Relaxed surfaces of CuInO2 (R-3m)

Miller indices refer to the conventional cell with roughly a = 3.3 Å, c = 17.4 Å. A slab's termination, or an adsorbate's site, needn't be the most stable one. Unless it was free, the lattice is the bulk crystal's, which may come from another functional.

A (01-12) slab (6 Cu, 6 In and 12 O atoms), relaxed in r2SCAN+rVV10:
24
Lattice="3.292 0 0 0 6.0729 0 0 0 29.0209" pbc="T T F"
O 0 2.601 7.201
In 1.646 1.476 7.813
Cu 0 4.326 7.789
O 0 0.036 8.23
O 1.646 1.64 9.953
In 0 0.313 10.427
Cu 1.646 3.364 10.542
O 1.646 5.115 11.029
O 0 0.776 12.571
Cu 0 2.52 13.115
In 1.646 5.567 13.166
O 0 4.246 13.715
O 1.646 5.943 15.306
Cu 1.646 1.595 15.906
In 0 4.622 15.855
O 1.646 3.339 16.45
O 0 5.073 17.992
Cu 0 0.752 18.479
In 1.646 3.802 18.594
O 0 2.476 19.068
O 1.646 4.08 20.791
In 0 2.64 21.208
Cu 1.646 5.862 21.232
O 1.646 1.514 21.82
